Relaxed structures: F-43m ZnTe(110) on C2/m MnPS3(001)

5 cells of ZnTe(110) on 4 of MnPS3(001), with [001] along [1-10]; the film is strained by −1.0% and −3.0% in the plane and +1.3% along its normal. The learned potential PET-MAD placed the film on the substrate, for up to three pairs of terminations. DFT then relaxed up to 6 Å on each side of the interface, with the rest of the substrate held and the rest of the film rigid, and the same atoms of each slab alone.

The interface (24 Mn, 24 P, 72 S, 45 Te and 45 Zn atoms), relaxed in r2SCAN+rVV10:
210
Lattice="3.0137 -5.2192 0 18.0821 10.4383 0 0 0 51.2" pbc="T T F"
S 3.032 -3.523 6.87
S 6.046 -1.696 6.87
S 3.108 0 6.878
S 9.135 0 6.878
S 6.046 1.696 6.87
S 12.073 1.696 6.87
S 9.059 3.523 6.87
S 15.087 3.523 6.87
S 12.149 5.219 6.878
S 18.176 5.219 6.878
S 15.087 6.915 6.87
S 18.101 8.742 6.87
P 5.069 0 7.389
P 11.096 0 7.389
P 14.11 5.219 7.389
P 20.137 5.219 7.389
Mn 5.066 -3.475 8.487
Mn 2.052 -1.744 8.487
Mn 8.08 -1.744 8.487
Mn 8.08 1.744 8.487
Mn 14.107 1.744 8.487
Mn 11.093 3.475 8.487
Mn 17.121 3.475 8.487
Mn 17.121 6.963 8.487
P 5.063 0 9.584
P 11.091 0 9.584
P 14.104 5.219 9.584
P 20.132 5.219 9.584
S 4.086 -1.696 10.104
S 0.997 0 10.096
S 7.024 0 10.096
S 4.086 1.696 10.104
S 10.114 1.696 10.104
S 7.1 3.523 10.104
S 13.128 3.523 10.104
S 10.038 5.219 10.096
S 16.066 5.219 10.096
S 13.128 6.915 10.104
S 19.155 6.915 10.104
S 16.141 8.742 10.104
S 5.019 -3.523 13.366
S 2.006 -1.696 13.366
S 8.033 -1.696 13.366
S 5.095 0 13.374
S 11.123 0 13.374
S 8.033 1.696 13.366
S 14.061 1.696 13.366
S 11.047 3.523 13.366
S 17.074 3.523 13.366
S 14.136 5.219 13.374
S 20.164 5.219 13.374
S 17.074 6.915 13.366
P 1.029 0 13.886
P 7.056 0 13.886
P 10.07 5.219 13.886
P 16.097 5.219 13.886
Mn 4.04 -1.744 14.983
Mn 4.04 1.744 14.983
Mn 10.067 1.744 14.983
Mn 7.054 3.475 14.983
Mn 13.081 3.475 14.983
Mn 13.081 6.963 14.983
Mn 19.108 6.963 14.983
Mn 16.095 8.694 14.983
P 1.023 0 16.081
P 7.051 0 16.081
P 10.065 5.219 16.081
P 16.092 5.219 16.081
S 3.06 -3.523 16.6
S 6.074 -1.696 16.6
S 2.985 0 16.592
S 9.012 0 16.592
S 6.074 1.696 16.6
S 12.101 1.696 16.6
S 9.088 3.523 16.6
S 15.115 3.523 16.6
S 12.026 5.219 16.592
S 18.053 5.219 16.592
S 15.115 6.915 16.6
S 18.129 8.742 16.6
S 3.994 -1.701 19.854
S 1.049 -0.003 19.868
S 7.074 0.003 19.868
S 3.996 1.701 19.859
S 10.018 1.705 19.852
S 7.008 3.52 19.859
S 13.034 3.52 19.854
S 10.09 5.214 19.862
S 16.12 5.226 19.866
S 13.038 6.918 19.855
S 19.066 6.92 19.858
S 16.053 8.737 19.86
P 3.016 -0.001 20.377
P 9.041 0.004 20.375
P 12.056 5.219 20.377
P 18.086 5.22 20.378
Mn 3.016 -3.481 21.477
Mn 6.027 -1.745 21.477
Mn 6.025 1.746 21.481
Mn 12.052 1.746 21.466
Mn 9.039 3.478 21.48
Mn 15.065 3.479 21.468
Mn 15.066 6.966 21.48
Mn 18.082 8.693 21.481
P 3.016 -0.003 22.574
P 9.044 0.002 22.57
P 12.051 5.228 22.576
P 18.081 5.215 22.574
S 5.052 -3.523 23.1
S 2.041 -1.711 23.085
S 8.065 -1.693 23.103
S 4.98 -0.011 23.09
S 11.007 0.015 23.073
S 8.056 1.696 23.103
S 14.077 1.713 23.07
S 11.073 3.527 23.104
S 17.084 3.523 23.084
S 14.016 5.226 23.098
S 20.041 5.213 23.104
S 17.105 6.915 23.101
Te 1.113 -0.392 26.478
Te 4.726 1.685 26.475
Te 8.355 3.754 26.487
Te 11.984 5.846 26.521
Te 15.599 7.949 26.482
Zn 3.555 -0.457 27.215
Zn 7.167 1.619 27.21
Zn 10.796 3.702 27.219
Zn 14.433 5.805 27.221
Zn 18.037 7.898 27.219
Zn 3.504 -4.528 28.771
Zn 7.118 -2.447 28.767
Zn 10.734 -0.367 28.77
Zn 14.35 1.734 28.793
Zn 17.977 3.816 28.771
Te 4.522 -2.121 28.907
Te 8.138 -0.042 28.904
Te 11.755 2.039 28.914
Te 15.384 4.135 28.914
Te 18.992 6.226 28.909
Te 1.192 -0.528 31.023
Te 4.808 1.559 31.022
Te 8.422 3.643 31.025
Te 12.045 5.728 31.032
Te 15.661 7.822 31.025
Zn 3.78 -0.835 31.073
Zn 7.396 1.247 31.069
Zn 11.009 3.335 31.072
Zn 14.635 5.427 31.072
Zn 18.249 7.514 31.072
Zn 3.488 -4.5 33.227
Zn 7.104 -2.412 33.227
Te 4.519 -2.113 33.227
Zn 10.72 -0.325 33.227
Te 8.136 -0.026 33.227
Zn 14.337 1.763 33.227
Te 11.752 2.062 33.227
Zn 17.953 3.851 33.227
Te 15.369 4.15 33.227
Te 18.985 6.237 33.227
Zn 3.789 -0.847 35.407
Te 1.204 -0.548 35.407
Zn 7.405 1.241 35.407
Te 4.821 1.54 35.407
Zn 11.022 3.329 35.407
Te 8.437 3.628 35.407
Zn 14.638 5.416 35.407
Te 12.053 5.715 35.407
Zn 18.255 7.504 35.407
Te 15.67 7.803 35.407
Zn 3.488 -4.5 37.587
Zn 7.104 -2.412 37.587
Te 4.519 -2.113 37.587
Zn 10.72 -0.325 37.587
Te 8.136 -0.026 37.587
Zn 14.337 1.763 37.587
Te 11.752 2.062 37.587
Zn 17.953 3.851 37.587
Te 15.369 4.15 37.587
Te 18.985 6.237 37.587
Zn 3.777 -0.831 39.731
Zn 7.393 1.257 39.731
Zn 11.01 3.344 39.731
Zn 14.626 5.432 39.731
Zn 18.243 7.52 39.731
Te 1.187 -0.525 39.791
Te 4.804 1.563 39.791
Te 8.42 3.651 39.791
Te 12.037 5.738 39.791
Te 15.653 7.826 39.791
Te 4.515 -2.116 41.9
Te 8.132 -0.029 41.9
Te 11.748 2.059 41.9
Te 15.364 4.147 41.9
Te 18.981 6.234 41.9
Zn 3.493 -4.521 42.039
Zn 7.11 -2.433 42.039
Zn 10.726 -0.346 42.039
Zn 14.343 1.742 42.039
Zn 17.959 3.83 42.039
Zn 3.537 -0.429 43.572
Zn 7.154 1.658 43.572
Zn 10.77 3.746 43.572
Zn 14.386 5.834 43.572
Zn 18.003 7.921 43.572
Te 1.105 -0.393 44.339
Te 4.721 1.695 44.339
Te 8.338 3.783 44.339
Te 11.954 5.87 44.339
Te 15.57 7.958 44.339

The strained slab of F-43m ZnTe(110) alone (45 Te and 45 Zn atoms), relaxed in r2SCAN+rVV10:
90
Lattice="3.0137 -5.2192 0 18.0821 10.4383 0 0 0 32" pbc="T T F"
Te 1.114 -0.401 7.069
Te 4.73 1.686 7.069
Te 8.345 3.774 7.069
Te 11.963 5.861 7.071
Te 15.579 7.95 7.071
Zn 3.546 -0.439 7.833
Zn 7.163 1.648 7.833
Zn 10.777 3.736 7.833
Zn 14.396 5.824 7.835
Zn 18.012 7.912 7.834
Zn 3.499 -4.528 9.368
Zn 7.118 -2.442 9.369
Zn 10.733 -0.353 9.368
Zn 14.349 1.735 9.369
Zn 17.967 3.823 9.369
Te 4.523 -2.123 9.506
Te 8.138 -0.036 9.507
Te 11.753 2.052 9.507
Te 15.372 4.139 9.509
Te 18.987 6.227 9.507
Te 1.197 -0.53 11.619
Te 4.813 1.555 11.618
Te 8.426 3.647 11.619
Te 12.044 5.732 11.619
Te 15.661 7.819 11.619
Zn 3.784 -0.838 11.673
Zn 7.403 1.25 11.673
Zn 11.016 3.34 11.674
Zn 14.633 5.426 11.673
Zn 18.25 7.513 11.673
Zn 3.493 -4.504 13.819
Zn 7.11 -2.416 13.819
Te 4.525 -2.117 13.819
Zn 10.726 -0.328 13.819
Te 8.141 -0.029 13.819
Zn 14.342 1.759 13.819
Te 11.758 2.058 13.819
Zn 17.959 3.847 13.819
Te 15.374 4.146 13.819
Te 18.991 6.234 13.819
Zn 3.795 -0.85 15.999
Te 1.21 -0.551 15.999
Zn 7.411 1.237 15.999
Te 4.826 1.536 15.999
Zn 11.027 3.325 15.999
Te 8.443 3.624 15.999
Zn 14.644 5.413 15.999
Te 12.059 5.712 15.999
Zn 18.26 7.5 15.999
Te 15.675 7.8 15.999
Zn 3.493 -4.504 18.179
Zn 7.11 -2.416 18.179
Te 4.525 -2.117 18.179
Zn 10.726 -0.328 18.179
Te 8.141 -0.029 18.179
Zn 14.342 1.759 18.179
Te 11.758 2.058 18.179
Zn 17.959 3.847 18.179
Te 15.374 4.146 18.179
Te 18.991 6.234 18.179
Zn 3.783 -0.835 20.323
Zn 7.399 1.253 20.323
Zn 11.016 3.341 20.323
Zn 14.632 5.429 20.323
Zn 18.248 7.516 20.323
Te 1.193 -0.528 20.383
Te 4.809 1.559 20.383
Te 8.426 3.647 20.383
Te 12.042 5.735 20.383
Te 15.659 7.822 20.383
Te 4.521 -2.12 22.492
Te 8.137 -0.032 22.492
Te 11.754 2.055 22.492
Te 15.37 4.143 22.492
Te 18.986 6.231 22.492
Zn 3.499 -4.525 22.631
Zn 7.115 -2.437 22.631
Zn 10.732 -0.349 22.631
Zn 14.348 1.738 22.631
Zn 17.965 3.826 22.631
Zn 3.543 -0.433 24.165
Zn 7.159 1.655 24.165
Zn 10.776 3.742 24.165
Zn 14.392 5.83 24.165
Zn 18.009 7.918 24.165
Te 1.11 -0.396 24.931
Te 4.727 1.692 24.931
Te 8.343 3.779 24.931
Te 11.96 5.867 24.931
Te 15.576 7.955 24.931
